Relaxed structures from a DFT study of aniline adsorbed on bare Co(0001)

They can include metastable forms and reference structures, such as a clean host or a free molecule. Learned potentials proposed many of the starting structures, and made any amorphous part.

A slab (C6Co64H7N, net moment 115 μB), relaxed in r2SCAN+rVV10 with the first 32 atoms held:
78
Lattice="9.8533 0 0 -4.9267 8.5332 0 0 0 27" pbc="T T F"
Co 0 1.422 5
Co 2.463 1.422 5
Co 4.927 1.422 5
Co 7.39 1.422 5
Co -1.232 3.555 5
Co 1.232 3.555 5
Co 3.695 3.555 5
Co 6.158 3.555 5
Co -2.463 5.689 5
Co 0 5.689 5
Co 2.463 5.689 5
Co 4.927 5.689 5
Co -3.695 7.822 5
Co -1.232 7.822 5
Co 1.232 7.822 5
Co 3.695 7.822 5
Co 1.232 0.711 7.001
Co 3.695 0.711 7.001
Co 6.158 0.711 7.001
Co 8.622 0.711 7.001
Co 0 2.844 7.001
Co 2.463 2.844 7.001
Co 4.927 2.844 7.001
Co 7.39 2.844 7.001
Co -1.232 4.978 7.001
Co 1.232 4.978 7.001
Co 3.695 4.978 7.001
Co 6.158 4.978 7.001
Co -2.463 7.111 7.001
Co 0 7.111 7.001
Co 2.463 7.111 7.001
Co 4.927 7.111 7.001
Co -0.047 1.446 9.05
Co 1.19 3.584 9.038
Co -2.507 5.708 9.05
Co -0.039 5.712 9.039
Co 2.419 5.713 9.04
Co -3.742 7.844 9.042
Co 2.438 1.435 9.064
Co 7.333 1.459 9.107
Co -1.289 3.569 9.074
Co 3.676 3.571 9.059
Co 6.124 3.561 9.105
Co 4.894 5.712 9.057
Co -1.276 7.863 9.067
Co 1.193 7.87 9.064
Co 3.655 7.855 9.059
Co 4.883 1.444 9.151
Co 2.407 2.883 10.937
Co -0.03 7.106 10.942
Co 1.179 0.729 10.952
Co 8.617 0.722 11.018
Co -0.007 2.876 10.958
Co -1.244 5.018 10.963
Co 1.196 5.001 10.989
Co 3.638 5.022 10.953
Co 6.124 5.032 11.02
Co -2.511 7.116 10.956
Co 2.436 7.108 10.957
Co 4.892 7.134 10.975
Co 3.603 0.698 11.11
Co 6.152 0.677 11.1
Co 4.853 2.922 11.095
Co 7.404 2.895 11.108
C 7.363 1.479 13.03
C 6.117 3.602 13.005
C 6.133 0.739 13.148
C 4.906 1.465 13.148
C 4.869 2.889 13.133
C 7.369 2.909 13.121
N 3.694 0.753 13.25
H 8.284 0.949 13.283
H 6.104 4.667 13.25
H -1.608 3.428 13.491
H 3.992 3.403 13.511
H 1.225 8.257 13.528
H 2.919 1.277 13.636
H -1.158 8.36 13.65

A slab (C6Co64H7N, net moment 114.9 μB), relaxed in r2SCAN+rVV10 with the first 32 atoms held:
78
Lattice="9.8533 0 0 -4.9267 8.5332 0 0 0 27" pbc="T T F"
Co 0 1.422 5
Co 2.463 1.422 5
Co 4.927 1.422 5
Co 7.39 1.422 5
Co -1.232 3.555 5
Co 1.232 3.555 5
Co 3.695 3.555 5
Co 6.158 3.555 5
Co -2.463 5.689 5
Co 0 5.689 5
Co 2.463 5.689 5
Co 4.927 5.689 5
Co -3.695 7.822 5
Co -1.232 7.822 5
Co 1.232 7.822 5
Co 3.695 7.822 5
Co 1.232 0.711 7.001
Co 3.695 0.711 7.001
Co 6.158 0.711 7.001
Co 8.622 0.711 7.001
Co 0 2.844 7.001
Co 2.463 2.844 7.001
Co 4.927 2.844 7.001
Co 7.39 2.844 7.001
Co -1.232 4.978 7.001
Co 1.232 4.978 7.001
Co 3.695 4.978 7.001
Co 6.158 4.978 7.001
Co -2.463 7.111 7.001
Co 0 7.111 7.001
Co 2.463 7.111 7.001
Co 4.927 7.111 7.001
Co 4.891 1.446 9.044
Co 3.661 3.574 9.037
Co 6.119 3.574 9.044
Co -0.038 5.71 9.047
Co -0.037 1.43 9.104
Co 2.408 1.433 9.066
Co 7.372 1.432 9.069
Co -1.264 3.574 9.053
Co 1.188 3.577 9.058
Co -2.501 5.718 9.056
Co 2.421 5.715 9.057
Co 4.889 5.73 9.066
Co -1.277 7.839 9.055
Co 1.199 7.84 9.054
Co 3.669 7.849 9.105
Co -3.75 7.853 9.134
Co 3.684 0.739 10.953
Co 6.107 0.736 10.96
Co -0.033 2.892 11.019
Co 2.453 2.881 10.955
Co 4.896 2.861 10.988
Co 7.341 2.875 10.96
Co -1.257 4.988 10.964
Co 1.194 4.997 10.978
Co 3.657 4.965 10.954
Co 6.129 4.972 10.954
Co -2.465 7.112 11.011
Co -0.022 7.127 10.964
Co 2.406 7.111 11.019
Co 8.559 0.746 11.092
Co 1.247 0.778 11.11
Co 4.877 7.061 11.11
C -0.004 1.41 13.002
C 3.71 7.805 13.001
C 8.603 0.704 13.099
C 1.25 0.713 13.166
H -0.009 2.475 13.248
C 4.951 7.086 13.165
H 2.793 7.262 13.246
C -3.687 7.824 13.3
H 7.721 1.202 13.483
H 4.923 6.072 13.549
H -2.5 6.179 13.543
H -1.667 7.649 13.543
H 2.104 1.257 13.552
N -2.549 7.178 13.704

A slab (C6Co64H7N, net moment 115 μB), relaxed in r2SCAN+rVV10 with the first 32 atoms held:
78
Lattice="9.8533 0 0 -4.9267 8.5332 0 0 0 27" pbc="T T F"
Co 0 1.422 5
Co 2.463 1.422 5
Co 4.927 1.422 5
Co 7.39 1.422 5
Co -1.232 3.555 5
Co 1.232 3.555 5
Co 3.695 3.555 5
Co 6.158 3.555 5
Co -2.463 5.689 5
Co 0 5.689 5
Co 2.463 5.689 5
Co 4.927 5.689 5
Co -3.695 7.822 5
Co -1.232 7.822 5
Co 1.232 7.822 5
Co 3.695 7.822 5
Co 1.232 0.711 7.001
Co 3.695 0.711 7.001
Co 6.158 0.711 7.001
Co 8.622 0.711 7.001
Co 0 2.844 7.001
Co 2.463 2.844 7.001
Co 4.927 2.844 7.001
Co 7.39 2.844 7.001
Co -1.232 4.978 7.001
Co 1.232 4.978 7.001
Co 3.695 4.978 7.001
Co 6.158 4.978 7.001
Co -2.463 7.111 7.001
Co 0 7.111 7.001
Co 2.463 7.111 7.001
Co 4.927 7.111 7.001
Co -0.04 1.448 9.04
Co -1.267 3.578 9.038
Co 1.189 3.577 9.038
Co -2.5 5.717 9.049
Co 4.887 5.719 9.042
Co 2.443 1.431 9.061
Co 7.333 1.432 9.062
Co 3.674 3.571 9.064
Co 6.104 3.574 9.066
Co -0.038 5.731 9.073
Co 2.422 5.718 9.05
Co -3.729 7.839 9.056
Co -1.252 7.85 9.104
Co 3.649 7.84 9.059
Co 1.174 7.852 9.107
Co 4.889 1.448 9.151
Co 2.407 2.873 10.939
Co 7.386 2.874 10.94
Co 1.17 0.737 10.953
Co 8.617 0.737 10.956
Co -0.033 2.864 10.988
Co -1.269 4.968 10.963
Co 1.204 4.968 10.959
Co 3.656 5.013 10.953
Co 6.134 5.018 10.955
Co -2.523 7.114 11.018
Co 2.456 7.11 11.02
Co 4.894 7.129 10.975
Co 3.598 0.735 11.097
Co 6.191 0.735 11.097
Co 4.898 2.931 11.11
Co -0.035 7.073 11.107
C -1.265 7.837 13.013
C 1.197 7.816 13.017
C 3.657 0.74 13.138
C 6.151 0.719 13.142
C 4.911 1.419 13.147
C -0.04 7.097 13.119
N 4.923 2.825 13.25
H -2.194 7.318 13.265
H 2.117 7.281 13.266
H 2.777 1.244 13.522
H 7.043 1.208 13.517
H -0.049 6.079 13.49
H 5.77 3.222 13.635
H 4.089 3.235 13.65

A slab (C6Co64H7N, net moment 102.7 μB), relaxed in rev-vdW-DF2 with the first 32 atoms held:
78
Lattice="9.8918 0 0 -4.9459 8.5665 0 0 0 27.1053" pbc="T T F"
Co 0 1.428 5.019
Co 2.473 1.428 5.019
Co 4.946 1.428 5.019
Co 7.419 1.428 5.019
Co -1.237 3.569 5.019
Co 1.237 3.569 5.019
Co 3.709 3.569 5.019
Co 6.182 3.569 5.019
Co -2.473 5.711 5.019
Co 0 5.711 5.019
Co 2.473 5.711 5.019
Co 4.946 5.711 5.019
Co -3.709 7.853 5.019
Co -1.237 7.853 5.019
Co 1.237 7.853 5.019
Co 3.709 7.853 5.019
Co 1.237 0.714 7.028
Co 3.709 0.714 7.028
Co 6.182 0.714 7.028
Co 8.656 0.714 7.028
Co 0 2.855 7.028
Co 2.473 2.855 7.028
Co 4.946 2.855 7.028
Co 7.419 2.855 7.028
Co -1.237 4.997 7.028
Co 1.237 4.997 7.028
Co 3.709 4.997 7.028
Co 6.182 4.997 7.028
Co -2.473 7.139 7.028
Co 0 7.139 7.028
Co 2.473 7.139 7.028
Co 4.946 7.139 7.028
Co -1.228 3.566 9.046
Co 1.239 3.565 9.048
Co 0.005 1.425 9.051
Co 2.494 1.415 9.063
Co 4.953 1.428 9.126
Co 7.408 1.413 9.061
Co 3.727 3.559 9.069
Co 6.175 3.559 9.068
Co -2.467 5.713 9.059
Co 0.006 5.724 9.066
Co 2.478 5.711 9.062
Co 4.952 5.71 9.053
Co -3.7 7.844 9.067
Co 3.711 7.844 9.067
Co -1.215 7.854 9.089
Co 1.227 7.853 9.093
Co 1.212 0.72 10.984
Co 8.689 0.721 10.984
Co 0.003 2.851 11.007
Co 2.446 2.865 10.967
Co 7.453 2.864 10.965
Co -1.239 4.96 10.98
Co 1.245 4.959 10.982
Co 3.708 5.013 10.988
Co 6.194 5.012 10.986
Co -2.489 7.12 11.031
Co 2.496 7.118 11.034
Co 4.95 7.133 11.007
Co 3.655 0.711 11.071
Co 6.246 0.71 11.079
Co 4.947 2.913 11.096
Co 0.001 7.071 11.093
C -1.22 7.801 13.024
C 1.25 7.803 13.015
C 3.71 0.676 13.114
C 6.213 0.677 13.126
C 4.963 1.369 13.127
C 0.015 7.072 13.111
N 4.958 2.781 13.22
H -2.15 7.272 13.281
H 2.18 7.27 13.27
H 2.818 1.18 13.496
H 7.107 1.178 13.509
H 0.016 6.042 13.476
H 4.111 3.19 13.62
H 5.808 3.196 13.606

A slab (C6Co64H7N, net moment 105.7 μB), relaxed in vdW-DF2 with the first 32 atoms held:
78
Lattice="10.2031 0 0 -5.1016 8.8362 0 0 0 27.9585" pbc="T T F"
Co 0 1.472 5.178
Co 2.55 1.472 5.178
Co 5.102 1.472 5.178
Co 7.652 1.472 5.178
Co -1.276 3.681 5.178
Co 1.276 3.681 5.178
Co 3.826 3.681 5.178
Co 6.377 3.681 5.178
Co -2.55 5.891 5.178
Co 0 5.891 5.178
Co 2.55 5.891 5.178
Co 5.102 5.891 5.178
Co -3.826 8.1 5.178
Co -1.276 8.1 5.178
Co 1.276 8.1 5.178
Co 3.826 8.1 5.178
Co 1.276 0.736 7.249
Co 3.826 0.736 7.249
Co 6.377 0.736 7.249
Co 8.928 0.736 7.249
Co 0 2.945 7.249
Co 2.55 2.945 7.249
Co 5.102 2.945 7.249
Co 7.652 2.945 7.249
Co -1.276 5.155 7.249
Co 1.276 5.155 7.249
Co 3.826 5.155 7.249
Co 6.377 5.155 7.249
Co -2.55 7.363 7.249
Co 0 7.363 7.249
Co 2.55 7.363 7.249
Co 5.102 7.363 7.249
Co 7.668 1.465 9.349
Co 5.115 5.886 9.349
Co 1.286 8.09 9.349
Co 0.011 1.465 9.357
Co 2.561 1.465 9.353
Co 5.113 1.487 9.384
Co -1.262 3.678 9.352
Co 1.289 3.677 9.352
Co 3.857 3.662 9.386
Co 6.371 3.662 9.381
Co -2.535 5.881 9.352
Co 0.011 5.883 9.361
Co 2.561 5.882 9.35
Co -3.814 8.091 9.356
Co -1.261 8.092 9.351
Co 3.839 8.092 9.359
Co 3.826 0.708 11.341
Co 6.404 0.711 11.336
Co 2.535 2.945 11.343
Co 7.686 2.939 11.342
Co 3.828 5.173 11.337
Co 6.397 5.168 11.34
Co 1.275 0.724 11.352
Co 8.936 0.729 11.364
Co 0.004 2.941 11.357
Co -1.267 5.148 11.364
Co 1.283 5.154 11.357
Co -2.542 7.352 11.356
Co 0.012 7.354 11.356
Co 2.559 7.358 11.363
Co 5.11 7.357 11.363
Co 5.121 2.946 11.516
N 5.129 2.939 13.813
H 5.995 2.462 14.057
H 5.223 3.921 14.063
C 3.973 2.326 14.425
H 4.847 0.351 14.48
H 2.832 4.158 14.475
C 3.961 0.944 14.672
C 2.823 3.092 14.669
C 2.795 0.335 15.15
C 1.664 2.472 15.147
H 0.776 3.068 15.318
H -2.312 8.102 15.323
C 1.642 1.093 15.382
H 0.737 0.616 15.735
